Relaxed surfaces of Sc6O5 (C2/m)

Miller indices refer to the conventional cell with roughly a = 5.5 Å, b = 9.5 Å, c = 5.5 Å, beta = 109.7°. A slab's termination, or an adsorbate's site, needn't be the most stable one. Unless it was free, the lattice is the bulk crystal's, which may come from another functional.

A (10-1) slab with Sc6O beyond the crystal's formula (46 O and 60 Sc atoms), relaxed in r2SCAN:
106
Lattice="6.302 0 0 0 18.902 0 0 0 23.892" pbc="T T F"
O 1.553 1.484 7.338
O 4.745 1.482 7.349
O 1.572 7.933 7.448
O 1.553 17.304 7.373
O 4.743 17.308 7.385
Sc 3.152 18.854 7.442
Sc 3.147 2.996 7.504
Sc 6.294 3.039 7.476
Sc 3.149 6.428 7.516
Sc 6.295 6.424 7.52
O 4.721 7.937 7.456
O 1.573 11.07 7.506
O 4.723 11.062 7.497
O 1.572 14.183 7.491
Sc 0.015 15.766 7.536
Sc 0.012 12.568 7.583
Sc 3.135 12.572 7.584
Sc 3.124 15.791 7.559
Sc 6.298 18.86 7.56
Sc 3.149 9.482 7.743
Sc 6.298 9.479 7.742
Sc 1.58 1.588 9.636
Sc 4.713 1.567 9.641
Sc 1.567 4.682 9.606
Sc 4.726 4.688 9.634
O 3.165 3.125 9.735
O 6.276 3.096 9.722
O 3.167 6.212 9.736
O 6.278 6.214 9.737
Sc 1.572 7.729 9.707
Sc 4.721 7.76 9.707
Sc 1.574 14.217 9.702
O 6.29 15.776 9.741
Sc 1.582 17.302 9.682
Sc 4.705 17.316 9.678
O 0.002 18.887 9.697
Sc 1.573 11.172 9.769
Sc 4.723 11.154 9.76
O 3.149 12.704 9.762
O 6.299 12.706 9.761
Sc 4.722 14.208 9.768
O 3.153 15.752 9.761
Sc 6.298 0.004 11.856
O 1.577 1.535 11.925
O 4.716 1.548 11.929
Sc 3.155 3.08 11.921
Sc 6.288 3.076 11.927
O 4.719 4.668 11.894
Sc 3.152 6.301 11.926
Sc 6.288 6.301 11.923
O 4.721 7.842 11.916
O 1.569 7.866 11.913
Sc 3.147 9.451 11.948
Sc 6.295 9.451 11.944
O 1.571 11.036 11.979
O 4.721 11.06 11.976
Sc 3.154 12.601 11.969
Sc 6.29 12.601 11.966
O 4.723 14.234 11.998
Sc 3.154 15.826 11.966
Sc 6.287 15.822 11.971
O 1.563 17.367 11.967
O 4.726 17.354 11.963
Sc 3.144 18.898 12.036
O 6.289 3.15 14.131
Sc 4.72 4.694 14.124
O 3.143 6.196 14.131
O 6.293 6.198 14.13
Sc 1.567 7.73 14.123
Sc 4.719 7.748 14.133
O 3.138 0.015 14.195
Sc 1.558 1.6 14.21
Sc 4.737 1.586 14.214
O 3.152 3.126 14.151
Sc 1.566 4.685 14.19
Sc 4.721 11.142 14.185
Sc 1.568 11.173 14.185
O 3.164 12.688 14.155
O 6.275 12.69 14.156
O 3.166 15.806 14.17
O 6.277 15.777 14.157
Sc 1.573 14.22 14.286
Sc 4.716 14.214 14.258
Sc 1.56 17.314 14.256
Sc 4.729 17.335 14.251
Sc 6.293 9.42 16.149
Sc 3.144 9.423 16.15
Sc 3.144 0.042 16.332
Sc 0.016 3.111 16.333
Sc 0.005 6.33 16.308
Sc 3.128 6.334 16.309
Sc 6.29 0.048 16.45
Sc 3.125 3.136 16.356
O 1.568 4.719 16.401
O 1.567 7.832 16.386
O 4.719 7.84 16.395
O 1.568 10.969 16.444
O 4.721 10.965 16.436
Sc 3.147 12.478 16.372
Sc 6.293 12.474 16.376
Sc 3.148 15.863 16.417
Sc 6.295 15.906 16.388
O 1.587 1.598 16.519
O 4.699 1.594 16.507
O 4.697 17.42 16.543
O 1.587 17.419 16.554

A (10-1) slab with Sc6O3 beyond the crystal's formula (48 O and 60 Sc atoms), relaxed in r2SCAN:
108
Lattice="6.302 0 0 0 18.902 0 0 0 23.892" pbc="T T F"
O 1.554 1.489 7.371
O 4.745 1.49 7.378
O 1.554 7.962 7.371
O 4.745 7.961 7.378
O 1.557 11.045 7.406
O 4.745 11.042 7.405
O 1.557 17.308 7.406
O 4.745 17.311 7.405
Sc 3.147 3.017 7.521
Sc 6.294 3.064 7.495
Sc 3.147 6.434 7.521
Sc 6.294 6.387 7.495
Sc 3.155 9.492 7.489
Sc 0.019 12.594 7.548
O 1.577 14.177 7.471
Sc 0.019 15.759 7.548
Sc 3.155 18.861 7.489
Sc 6.298 9.487 7.584
Sc 3.13 12.573 7.572
Sc 3.13 15.78 7.572
Sc 6.298 18.866 7.584
Sc 1.563 4.726 9.611
Sc 4.732 4.726 9.625
Sc 1.577 1.615 9.655
Sc 4.717 1.592 9.658
O 6.277 3.122 9.735
O 3.164 3.16 9.747
O 3.164 6.291 9.747
O 6.277 6.329 9.735
Sc 1.577 7.836 9.655
Sc 4.717 7.859 9.658
O 0.006 9.464 9.713
Sc 1.577 11.077 9.697
Sc 4.717 11.061 9.693
Sc 1.579 14.177 9.69
Sc 4.724 14.177 9.748
Sc 1.577 17.276 9.697
Sc 4.717 17.293 9.693
O 0.006 18.889 9.713
O 3.154 12.63 9.771
O 6.295 12.609 9.753
O 3.154 15.723 9.771
O 6.295 15.744 9.753
Sc 6.296 0.003 11.866
O 1.574 1.546 11.929
O 4.717 1.563 11.931
Sc 3.157 3.113 11.923
Sc 6.282 3.111 11.927
O 4.715 4.726 11.902
Sc 3.157 6.338 11.923
Sc 6.282 6.34 11.927
O 1.574 7.905 11.929
O 4.717 7.888 11.931
Sc 6.296 9.448 11.866
Sc 3.146 9.454 12.026
O 1.566 10.997 11.963
O 4.725 11.014 11.962
Sc 3.16 12.562 11.965
Sc 6.285 12.564 11.969
O 4.727 14.177 11.99
Sc 3.16 15.791 11.965
Sc 6.285 15.789 11.969
O 4.725 17.339 11.962
O 1.566 17.356 11.963
Sc 3.146 18.899 12.026
O 3.147 3.158 14.139
O 6.288 3.179 14.121
Sc 4.718 4.726 14.144
O 3.147 6.293 14.139
O 6.288 6.272 14.121
O 6.278 12.611 14.145
O 6.278 15.742 14.145
O 3.134 0.013 14.179
Sc 1.563 1.626 14.195
Sc 4.725 1.609 14.199
Sc 1.561 4.726 14.202
Sc 1.563 7.825 14.195
Sc 4.725 7.842 14.199
O 3.134 9.438 14.179
Sc 4.725 11.043 14.234
Sc 1.563 11.066 14.237
O 3.165 12.573 14.157
O 3.165 15.78 14.157
Sc 1.563 17.287 14.237
Sc 4.725 17.31 14.234
Sc 1.577 14.177 14.281
Sc 4.71 14.177 14.267
Sc 3.144 0.036 16.308
Sc 0.01 3.122 16.32
Sc 3.121 3.143 16.344
Sc 0.01 6.329 16.32
Sc 3.121 6.308 16.344
Sc 3.144 9.415 16.308
Sc 6.287 0.041 16.403
O 1.563 4.726 16.421
Sc 6.287 9.41 16.403
Sc 3.148 12.515 16.397
Sc 6.295 12.468 16.371
Sc 3.148 15.838 16.397
Sc 6.295 15.885 16.371
O 1.583 1.594 16.486
O 4.697 1.591 16.487
O 1.583 7.857 16.486
O 4.697 7.86 16.487
O 1.586 10.94 16.521
O 4.697 10.941 16.514
O 1.586 17.413 16.521
O 4.697 17.412 16.514

A (10-1) slab with Sc12O4 beyond the crystal's formula (44 O and 60 Sc atoms), relaxed in r2SCAN:
104
Lattice="11.3594 0 0 4.367 10.4865 0 0 0 23.892" pbc="T T F"
O 11.789 2.162 7.329
O 9.984 4.845 7.272
O 4.802 1.32 7.421
Sc 9.614 2.691 7.438
O 7.423 3.104 7.404
Sc 12.091 4.284 7.358
O 5.723 5.686 7.396
O 8.258 7.42 7.414
O 3.988 8.307 7.355
O 6.54 10.047 7.376
Sc 6.976 0.931 7.517
Sc 2.611 1.718 7.54
Sc 5.293 3.483 7.532
Sc 3.553 6.12 7.536
Sc 10.414 6.983 7.498
Sc 6.096 7.862 7.469
Sc 13.186 8.728 7.482
Sc 0.046 0.018 7.554
Sc 7.88 5.251 7.565
Sc 8.652 9.633 7.553
Sc 4.8 1.308 9.645
Sc 11.774 2.179 9.628
Sc 10.086 4.853 9.643
Sc 12.669 6.58 9.592
Sc 3.89 8.279 9.644
Sc 10.961 9.169 9.646
Sc 9.149 0.402 9.681
O 2.614 1.759 9.729
Sc 7.445 3.025 9.662
O 5.277 3.5 9.709
Sc 3.042 3.948 9.713
O 7.847 5.254 9.705
Sc 5.642 5.668 9.68
O 3.492 6.1 9.745
O 10.462 7.025 9.729
Sc 8.33 7.45 9.669
O 8.739 9.625 9.74
Sc 6.555 10.092 9.668
O 4.37 10.467 9.734
O 6.968 0.879 9.753
O 13.11 8.745 9.795
Sc 0.005 0.008 11.872
O 7.447 3.079 11.939
Sc 5.267 3.55 11.882
O 3.054 3.937 11.946
Sc 7.857 5.246 11.872
O 5.691 5.713 11.939
Sc 3.508 6.103 11.942
Sc 10.458 6.972 11.933
O 8.291 7.442 11.922
O 3.942 8.319 11.946
O 10.918 9.18 11.946
Sc 8.715 9.586 11.93
O 6.534 10.042 11.946
O 9.177 0.432 11.97
Sc 7.01 0.902 11.959
Sc 2.601 1.771 11.95
O 11.777 2.161 11.953
Sc 9.612 2.628 12.02
Sc 12.202 4.324 12.01
O 10.022 4.795 11.953
Sc 6.104 7.866 12.02
Sc 13.12 8.775 11.962
O 2.617 1.774 14.147
O 10.501 6.995 14.139
O 8.725 9.616 14.097
Sc 9.139 0.424 14.223
O 7.006 0.849 14.163
Sc 11.826 2.206 14.212
O 9.621 2.62 14.187
Sc 7.383 3.021 14.249
Sc 3.067 3.926 14.179
O 12.191 4.374 14.183
Sc 10.024 4.849 14.23
O 3.495 6.115 14.163
Sc 12.669 6.566 14.247
Sc 8.319 7.472 14.211
O 6.106 7.894 14.158
Sc 3.921 8.268 14.224
O 13.096 8.735 14.152
Sc 10.875 9.191 14.246
Sc 6.586 10.082 14.248
Sc 4.8 1.294 14.3
Sc 5.694 5.695 14.264
Sc 9.589 2.623 16.327
Sc 6.063 7.856 16.338
Sc 13.183 8.727 16.339
Sc 0.013 0.012 16.423
Sc 7.054 0.891 16.394
Sc 2.556 1.754 16.356
Sc 12.176 4.391 16.36
Sc 3.498 6.156 16.352
Sc 10.493 6.943 16.375
Sc 8.649 9.632 16.41
O 9.211 0.454 16.478
O 11.746 2.188 16.496
Sc 5.378 3.59 16.534
O 10.046 4.77 16.488
Sc 7.855 5.183 16.454
O 12.667 6.554 16.472
O 3.936 8.313 16.516
O 6.488 10.053 16.537
O 7.484 3.029 16.62
O 5.679 5.712 16.563

A (10-1) slab with Sc6O3 beyond the crystal's formula (23 O and 30 Sc atoms), relaxed in r2SCAN:
53
Lattice="6.302 0 0 0 9.451 0 0 0 23.892" pbc="T T F"
O 1.553 1.531 7.377
O 4.743 1.531 7.385
O 1.553 7.92 7.377
O 4.743 7.92 7.385
Sc 3.146 0 7.478
Sc 3.146 3.05 7.545
Sc 6.296 3.088 7.519
Sc 3.146 6.401 7.545
Sc 6.296 6.363 7.519
Sc 6.301 0 7.579
O 0.005 0 9.713
Sc 1.577 1.623 9.668
Sc 4.715 1.6 9.666
Sc 1.565 4.726 9.659
Sc 4.729 4.726 9.662
Sc 1.577 7.828 9.668
Sc 4.715 7.851 9.666
O 6.278 3.132 9.763
O 3.164 3.163 9.773
O 3.164 6.288 9.773
O 6.278 6.319 9.763
Sc 6.298 0 11.861
O 1.57 1.542 11.946
O 4.721 1.559 11.946
Sc 3.166 3.103 11.941
O 4.721 4.726 11.946
Sc 3.166 6.348 11.941
O 1.57 7.909 11.946
O 4.721 7.892 11.946
Sc 3.144 0 12.031
Sc 6.276 3.103 11.951
Sc 6.276 6.348 11.951
O 3.164 3.132 14.129
O 6.278 3.163 14.119
O 3.164 6.319 14.129
O 6.278 6.288 14.119
O 3.135 0 14.179
Sc 1.563 1.623 14.224
Sc 4.727 1.6 14.226
Sc 1.575 4.726 14.233
Sc 4.713 4.726 14.23
Sc 1.563 7.828 14.224
Sc 4.727 7.851 14.226
Sc 3.141 0 16.313
Sc 6.296 3.05 16.347
Sc 6.296 6.401 16.347
Sc 6.296 0 16.414
Sc 3.146 3.088 16.373
Sc 3.146 6.363 16.373
O 1.588 1.531 16.516
O 4.699 1.531 16.507
O 1.588 7.92 16.516
O 4.699 7.92 16.507

A (10-1) slab with Sc12O2 beyond the crystal's formula (42 O and 60 Sc atoms), relaxed in r2SCAN:
102
Lattice="11.3594 0 0 4.367 10.4865 0 0 0 23.892" pbc="T T F"
O 11.744 2.158 7.324
O 9.971 4.846 7.287
Sc 9.616 2.702 7.421
O 7.452 3.144 7.41
Sc 12.081 4.302 7.392
O 5.731 5.703 7.398
O 8.257 7.412 7.387
O 3.983 8.31 7.36
O 6.508 10.038 7.364
Sc 0.035 0.013 7.546
Sc 7.043 0.916 7.508
Sc 2.544 1.74 7.52
Sc 5.306 3.556 7.51
Sc 10.434 6.967 7.522
Sc 6.091 7.872 7.464
Sc 13.191 8.713 7.494
Sc 8.625 9.565 7.534
Sc 7.875 5.276 7.561
Sc 3.54 6.143 7.554
Sc 4.8 1.311 9.618
Sc 11.768 2.184 9.622
Sc 12.67 6.584 9.623
Sc 10.942 9.193 9.613
Sc 9.148 0.398 9.68
O 2.59 1.762 9.743
Sc 7.428 3.015 9.659
O 5.29 3.536 9.721
Sc 3.067 3.923 9.68
Sc 10.092 4.858 9.658
O 7.854 5.246 9.702
Sc 5.642 5.682 9.673
O 10.468 7.031 9.742
Sc 8.329 7.451 9.659
Sc 3.891 8.281 9.655
Sc 6.559 10.098 9.656
O 4.365 10.47 9.729
O 6.996 0.877 9.761
O 3.486 6.1 9.763
O 13.108 8.741 9.812
O 8.729 9.608 9.753
Sc 0.012 0.004 11.868
Sc 2.59 1.77 11.943
O 7.451 3.076 11.935
Sc 5.267 3.548 11.88
O 3.054 3.937 11.946
Sc 7.856 5.246 11.87
O 5.691 5.708 11.938
Sc 3.519 6.104 11.949
Sc 10.455 6.976 11.936
O 8.289 7.443 11.918
O 10.918 9.18 11.946
Sc 8.72 9.58 11.924
O 6.541 10.041 11.936
O 9.179 0.431 11.974
Sc 7.014 0.898 11.956
O 11.778 2.166 11.954
Sc 9.613 2.628 12.022
Sc 12.201 4.326 12.012
O 10.017 4.798 11.957
Sc 6.097 7.87 12.024
O 3.935 8.319 11.956
Sc 13.116 8.78 11.968
O 2.623 1.774 14.129
O 3.519 6.112 14.149
O 10.473 6.997 14.131
O 13.106 8.753 14.139
O 8.727 9.619 14.08
Sc 9.139 0.423 14.233
O 7 0.843 14.15
Sc 11.826 2.192 14.219
O 9.615 2.628 14.19
Sc 7.377 3.016 14.234
Sc 3.042 3.951 14.212
O 12.178 4.338 14.171
Sc 10.04 4.859 14.233
Sc 8.321 7.476 14.212
O 6.111 7.891 14.163
Sc 3.917 8.262 14.236
Sc 6.585 10.08 14.237
Sc 4.799 1.29 14.269
Sc 5.7 5.69 14.27
Sc 12.668 6.563 14.274
Sc 10.893 9.168 14.279
Sc 2.569 1.731 16.338
Sc 9.593 2.598 16.331
Sc 6.074 7.861 16.346
Sc 0.018 0.002 16.428
Sc 7.035 0.907 16.37
Sc 12.163 4.318 16.382
Sc 3.565 6.134 16.372
Sc 10.426 6.958 16.384
Sc 13.211 8.796 16.358
Sc 8.644 9.648 16.398
O 9.211 0.462 16.505
O 11.737 2.17 16.494
Sc 5.387 3.572 16.5
O 10.016 4.73 16.482
Sc 7.853 5.172 16.471
O 3.968 8.322 16.528
O 6.493 10.051 16.532
O 7.497 3.028 16.605
O 5.724 5.716 16.568

A (10-1) slab with Sc12O4 beyond the crystal's formula (44 O and 60 Sc atoms), relaxed in r2SCAN:
104
Lattice="9.451 0 0 0 12.604 0 0 0 23.892" pbc="T T F"
O 7.907 4.7 7.346
O 1.564 11.101 7.337
O 1.54 1.577 7.381
O 7.931 1.556 7.405
O 1.528 4.731 7.358
O 1.506 7.892 7.382
Sc 0.081 9.526 7.388
O 7.955 11.075 7.396
Sc 3.108 0.031 7.515
Sc 6.383 0.002 7.525
Sc 3.048 3.161 7.546
Sc 9.446 3.169 7.467
Sc 6.324 6.229 7.503
Sc 3.038 6.317 7.53
Sc 6.387 9.469 7.516
Sc 0.025 0.023 7.576
Sc 6.386 3.137 7.553
Sc 0.008 6.271 7.551
Sc 3.067 9.479 7.552
Sc 7.827 4.738 9.644
Sc 1.561 7.914 9.635
Sc 4.744 7.886 9.606
Sc 4.745 11.03 9.644
O 0.005 0.001 9.711
Sc 1.609 1.59 9.668
Sc 4.732 1.571 9.672
Sc 7.859 1.584 9.674
Sc 1.589 4.738 9.654
Sc 4.718 4.732 9.656
O 9.447 6.308 9.726
Sc 7.823 7.847 9.673
Sc 7.866 10.993 9.655
Sc 1.635 11.051 9.655
O 3.15 0.029 9.757
O 6.348 0.01 9.767
O 6.296 3.129 9.779
O 3.151 3.152 9.773
O 3.115 6.339 9.77
O 6.268 6.289 9.802
O 3.154 9.442 9.765
O 6.315 9.446 9.77
Sc 3.111 0.032 11.945
Sc 6.352 0.022 11.949
O 1.556 1.585 11.946
O 4.726 1.581 11.946
O 7.895 1.577 11.946
Sc 3.099 3.14 11.943
Sc 6.34 3.13 11.947
O 1.545 4.738 11.946
O 7.895 4.733 11.948
Sc 9.446 6.307 11.863
O 1.569 7.903 11.916
O 4.726 7.883 11.946
Sc 3.124 9.442 11.931
Sc 6.355 9.42 11.941
O 1.556 11.033 11.944
O 7.906 11.028 11.946
Sc 0.01 12.602 11.861
Sc 9.441 3.164 12.031
Sc 3.096 6.345 11.951
Sc 6.327 6.324 11.961
O 7.882 7.863 11.976
Sc 0.005 9.459 12.029
O 3.155 0.033 14.113
O 6.3 0.01 14.119
O 6.301 3.133 14.135
O 3.103 3.152 14.125
O 3.136 6.32 14.122
O 6.297 6.324 14.127
O 6.336 9.427 14.122
O 3.183 9.477 14.09
Sc 1.592 1.578 14.218
Sc 4.719 1.591 14.22
Sc 7.842 1.572 14.224
O 9.446 3.16 14.181
Sc 4.706 4.736 14.248
Sc 7.816 4.715 14.237
Sc 1.585 4.773 14.237
Sc 1.628 7.919 14.219
O 0.004 9.458 14.166
Sc 1.624 11.028 14.248
Sc 4.733 11.034 14.236
Sc 7.862 11.028 14.238
Sc 4.707 7.88 14.286
Sc 7.89 7.852 14.257
Sc 3.065 0.025 16.339
Sc 6.403 0.001 16.346
Sc 9.426 3.139 16.316
Sc 6.384 6.287 16.341
Sc 9.443 9.495 16.341
Sc 6.343 3.131 16.377
Sc 3.068 3.16 16.367
Sc 3.064 6.297 16.376
Sc 6.413 9.449 16.362
Sc 3.127 9.537 16.389
Sc 0.005 12.597 16.425
O 1.52 1.606 16.487
O 7.911 1.585 16.511
O 1.496 4.691 16.496
Sc 9.37 6.24 16.505
O 7.945 7.874 16.51
O 7.923 11.035 16.534
O 1.544 11.066 16.546
O 7.887 4.665 16.555

A (10-1) slab with Sc6O beyond the crystal's formula (21 O and 30 Sc atoms), relaxed in r2SCAN:
51
Lattice="6.302 0 0 0 9.451 0 0 0 23.892" pbc="T T F"
O 1.57 1.556 7.441
O 4.721 1.551 7.444
O 1.57 7.895 7.441
O 4.721 7.9 7.444
Sc 3.148 3.038 7.532
Sc 6.294 3.039 7.532
Sc 3.148 6.413 7.532
Sc 6.294 6.412 7.532
Sc 3.143 0 7.702
Sc 6.299 0 7.7
Sc 1.57 1.697 9.715
Sc 4.721 1.666 9.708
Sc 1.57 4.726 9.668
Sc 4.721 4.726 9.693
Sc 1.57 7.754 9.715
Sc 4.721 7.785 9.708
O 3.165 3.206 9.752
O 6.277 3.205 9.751
O 3.165 6.245 9.752
O 6.277 6.246 9.751
Sc 3.142 0 11.946
Sc 6.3 0 11.946
O 1.57 1.568 11.946
O 4.721 1.586 11.946
Sc 3.156 3.107 11.946
Sc 6.286 3.107 11.946
O 4.721 4.726 11.946
Sc 3.156 6.344 11.946
Sc 6.286 6.344 11.946
O 1.57 7.883 11.946
O 4.721 7.865 11.946
O 3.165 3.205 14.141
O 6.277 3.206 14.14
O 3.165 6.246 14.141
O 6.277 6.245 14.14
Sc 1.57 1.697 14.177
Sc 4.721 1.666 14.184
Sc 1.57 4.726 14.224
Sc 4.721 4.726 14.199
Sc 1.57 7.754 14.177
Sc 4.721 7.785 14.184
Sc 3.143 0 16.192
Sc 6.299 0 16.19
O 4.721 1.551 16.448
Sc 3.148 3.039 16.36
Sc 6.294 3.038 16.36
Sc 3.148 6.412 16.36
Sc 6.294 6.413 16.36
O 4.721 7.9 16.448
O 1.57 1.556 16.451
O 1.57 7.895 16.451

A (10-1) slab (20 O and 24 Sc atoms), relaxed in RPBE:
44
Lattice="6.3986 0 0 0 9.5949 0 0 0 21.7673" pbc="T T F"
O 1.573 1.586 7.384
O 4.818 1.588 7.387
O 1.591 4.797 7.427
O 1.573 8.009 7.384
O 4.818 8.007 7.387
Sc 0.03 3.162 7.536
Sc 0.03 6.433 7.536
Sc 3.211 0 7.55
Sc 6.383 0 7.598
Sc 3.166 3.138 7.562
Sc 3.166 6.456 7.562
Sc 4.792 1.629 9.725
Sc 1.594 1.653 9.721
Sc 1.608 4.797 9.673
Sc 1.594 7.942 9.721
Sc 4.792 7.966 9.725
O 0.006 0 9.752
O 3.2 3.236 9.793
O 6.391 3.206 9.764
Sc 4.792 4.797 9.794
O 3.2 6.359 9.793
O 6.391 6.389 9.764
Sc 0.001 0 11.973
O 1.594 1.561 11.974
O 4.801 1.591 12.003
Sc 3.2 3.144 12.046
Sc 0.002 3.168 12.042
O 4.788 4.797 12.015
Sc 0.002 6.427 12.042
Sc 3.2 6.451 12.046
O 1.594 8.034 11.974
O 4.801 8.004 12.003
Sc 3.186 0 12.095
Sc 4.763 1.635 14.231
Sc 1.627 1.659 14.205
Sc 1.583 4.797 14.217
Sc 4.809 4.797 14.169
Sc 1.627 7.936 14.205
Sc 4.763 7.96 14.231
O 3.203 0 14.341
O 3.221 3.211 14.383
O 6.374 3.21 14.38
O 3.221 6.384 14.383
O 6.374 6.385 14.38

A (10-1) slab with N added as an adsorbate (1 N, 20 O and 24 Sc atoms), relaxed in RPBE with the first 22 atoms held:
45
Lattice="6.3986 0 0 0 9.5949 0 0 0 21.7673" pbc="T T F"
O 1.573 1.586 6.134
O 4.818 1.588 6.137
O 1.573 8.009 6.134
O 4.818 8.007 6.137
O 1.591 4.797 6.177
Sc 3.211 0 6.3
Sc 6.383 0 6.348
Sc 3.166 3.138 6.312
Sc 0.03 3.162 6.286
Sc 0.03 6.433 6.286
Sc 3.166 6.456 6.312
Sc 1.608 4.797 8.423
O 0.006 0 8.502
Sc 4.792 1.629 8.475
Sc 1.594 1.653 8.471
O 3.2 3.236 8.543
O 6.391 3.206 8.514
Sc 4.792 4.797 8.544
O 3.2 6.359 8.543
O 6.391 6.389 8.514
Sc 1.594 7.942 8.471
Sc 4.792 7.966 8.475
O 1.598 1.564 10.745
O 1.598 8.03 10.745
Sc 0.012 0 10.781
Sc 3.188 0 10.804
O 4.807 1.593 10.773
Sc 0.003 3.186 10.781
Sc 3.191 3.18 10.779
O 4.79 4.797 10.775
Sc 0.003 6.409 10.781
Sc 3.191 6.415 10.779
O 4.807 8.002 10.773
Sc 1.566 1.586 12.928
Sc 4.798 4.797 12.924
Sc 1.566 8.009 12.928
N 0.001 0 13.031
Sc 4.844 1.571 12.95
Sc 1.608 4.798 12.995
Sc 4.845 8.024 12.95
O 3.203 0 13.084
O 3.225 3.205 13.11
O 6.38 3.203 13.121
O 3.225 6.39 13.11
O 6.381 6.392 13.121

A (131) slab (20 O and 24 Sc atoms), relaxed in RPBE:
44
Lattice="7.1507 0 0 2.8591 8.6023 0 0 0 21.7439" pbc="T T F"
O 0.028 0.01 7.399
O 2.831 1.445 7.373
O 5.742 2.874 7.399
O 1.431 4.283 7.415
O 7.149 7.155 7.375
Sc 6.485 5.005 7.53
Sc 5.059 7.948 7.549
Sc 5.014 0.715 7.582
Sc 7.833 2.135 7.595
Sc 3.575 3.508 7.557
Sc 9.247 6.51 7.557
Sc 2.849 1.443 9.71
Sc 5.716 2.902 9.723
Sc 1.437 4.319 9.668
Sc 7.153 7.132 9.697
Sc 2.873 8.584 9.72
O 0.73 2.169 9.761
O 3.555 3.606 9.783
O 6.444 5.012 9.761
Sc 4.291 5.733 9.75
O 2.155 6.426 9.784
O 4.987 7.883 9.765
O 7.142 0.01 11.983
O 2.88 1.415 11.961
Sc 0.719 2.12 12.021
O 5.705 2.853 11.983
Sc 3.586 3.579 12.034
Sc 6.421 5.04 12.024
O 4.308 5.741 11.979
Sc 9.293 6.492 12.047
O 7.14 7.198 11.96
Sc 5.004 7.891 11.994
Sc 4.998 0.703 12.076
Sc 5.753 2.887 14.149
Sc 7.101 0.016 14.214
Sc 2.861 1.513 14.187
Sc 8.572 4.307 14.161
Sc 4.236 5.676 14.195
Sc 7.198 7.114 14.187
O 5.004 0.738 14.329
O 7.844 2.148 14.345
O 6.408 5.012 14.345
O 3.604 3.577 14.371
O 9.296 6.469 14.369

A (131) slab with N added as an adsorbate (1 N, 20 O and 24 Sc atoms), relaxed in RPBE with the first 22 atoms held:
45
Lattice="7.1507 0 0 2.8591 8.6023 0 0 0 21.7439" pbc="T T F"
O 0.028 0.01 6.149
O 2.831 1.445 6.123
O 5.742 2.874 6.149
O 7.149 7.155 6.125
O 1.431 4.283 6.165
Sc 5.014 0.715 6.332
Sc 7.833 2.135 6.345
Sc 3.575 3.508 6.307
Sc 6.485 5.005 6.28
Sc 9.247 6.51 6.307
Sc 5.059 7.948 6.299
Sc 1.437 4.319 8.418
Sc 7.153 7.132 8.447
Sc 2.849 1.443 8.46
O 0.73 2.169 8.511
Sc 5.716 2.902 8.473
O 3.555 3.606 8.533
O 6.444 5.012 8.511
Sc 4.291 5.733 8.5
O 2.155 6.426 8.534
O 4.987 7.883 8.515
Sc 2.873 8.584 8.47
O 2.87 1.405 10.728
O 5.705 2.854 10.75
O 7.143 7.209 10.732
Sc 5.009 0.729 10.8
Sc 7.862 2.15 10.764
Sc 3.599 3.563 10.764
Sc 6.422 5.019 10.774
O 4.293 5.754 10.752
Sc 9.275 6.473 10.759
Sc 5.012 7.894 10.788
O 2.869 8.594 10.767
Sc 2.845 1.401 12.911
Sc 5.742 2.9 12.911
Sc 1.437 4.303 12.949
Sc 4.303 5.783 12.927
Sc 7.089 7.164 12.919
Sc 2.921 8.587 12.941
O 5.006 0.737 13.073
O 7.851 2.149 13.093
O 3.602 3.588 13.085
O 6.421 5.02 13.126
O 2.152 6.464 13.073
N 5.01 7.89 13.052

A (132) slab (30 O and 36 Sc atoms), relaxed in r2SCAN with the first 28 atoms held:
66
Lattice="8.3425 0 0 1.8114 9.2942 0 0 0 24.7837" pbc="T T F"
Sc 7.776 4.91 10.448
Sc 7.143 1.844 10.476
Sc 8.39 8.049 10.459
O 0 0 10.879
O 0.603 3.099 10.88
O 1.208 6.196 10.879
Sc 1.764 1.245 11.3
Sc 2.378 4.384 11.311
Sc 3.011 7.451 11.283
O 4.191 5.615 11.731
O 4.782 8.727 11.743
Sc 4.783 0.664 12.163
Sc 5.397 3.803 12.173
Sc 5.963 6.891 12.19
O 6.558 1.949 12.594
O 7.162 5.048 12.594
O 7.765 8.146 12.594
Sc 7.729 0.137 13.025
Sc 8.361 3.204 12.998
Sc 8.926 6.293 13.015
O 1.199 1.368 13.445
O 1.79 4.48 13.457
Sc 2.97 2.645 13.905
Sc 3.603 5.711 13.877
Sc 4.217 8.85 13.888
O 4.17 0.801 14.309
O 4.773 3.9 14.309
O 5.378 6.997 14.308
O 5.194 2.215 7.645
O 5.751 5.365 7.727
O 6.338 8.373 7.738
Sc 7.301 6.626 7.81
Sc 6.009 0.415 7.887
Sc 6.634 3.57 7.893
O 8.464 4.819 8.241
O 9.057 7.871 8.247
Sc 1.207 2.987 8.794
Sc 1.795 6.083 8.847
Sc 2.414 9.168 8.775
O 2.356 1.151 9.146
O 2.967 4.253 9.15
O 3.559 7.338 9.155
Sc 4.147 2.403 9.419
Sc 4.723 5.489 9.488
Sc 5.333 8.647 9.509
O 5.37 0.574 9.976
O 5.954 3.678 9.984
Sc 5.958 2.052 14.789
Sc 6.577 5.172 14.799
Sc 7.208 8.249 14.784
O 7.176 0.227 15.145
O 8.407 6.418 15.144
Sc 0.624 1.457 15.681
Sc 1.24 4.606 15.696
Sc 1.804 7.7 15.781
O 2.412 2.758 16.018
O 3.027 5.841 16.006
O 3.639 8.939 16.025
Sc 3.562 0.936 16.407
Sc 4.203 4.008 16.358
Sc 4.765 7.098 16.391
O 5.234 2.219 16.972
O 5.822 5.293 16.983
Sc 7.626 6.503 17.245
Sc 6.461 0.429 17.261
Sc 6.962 3.478 17.33
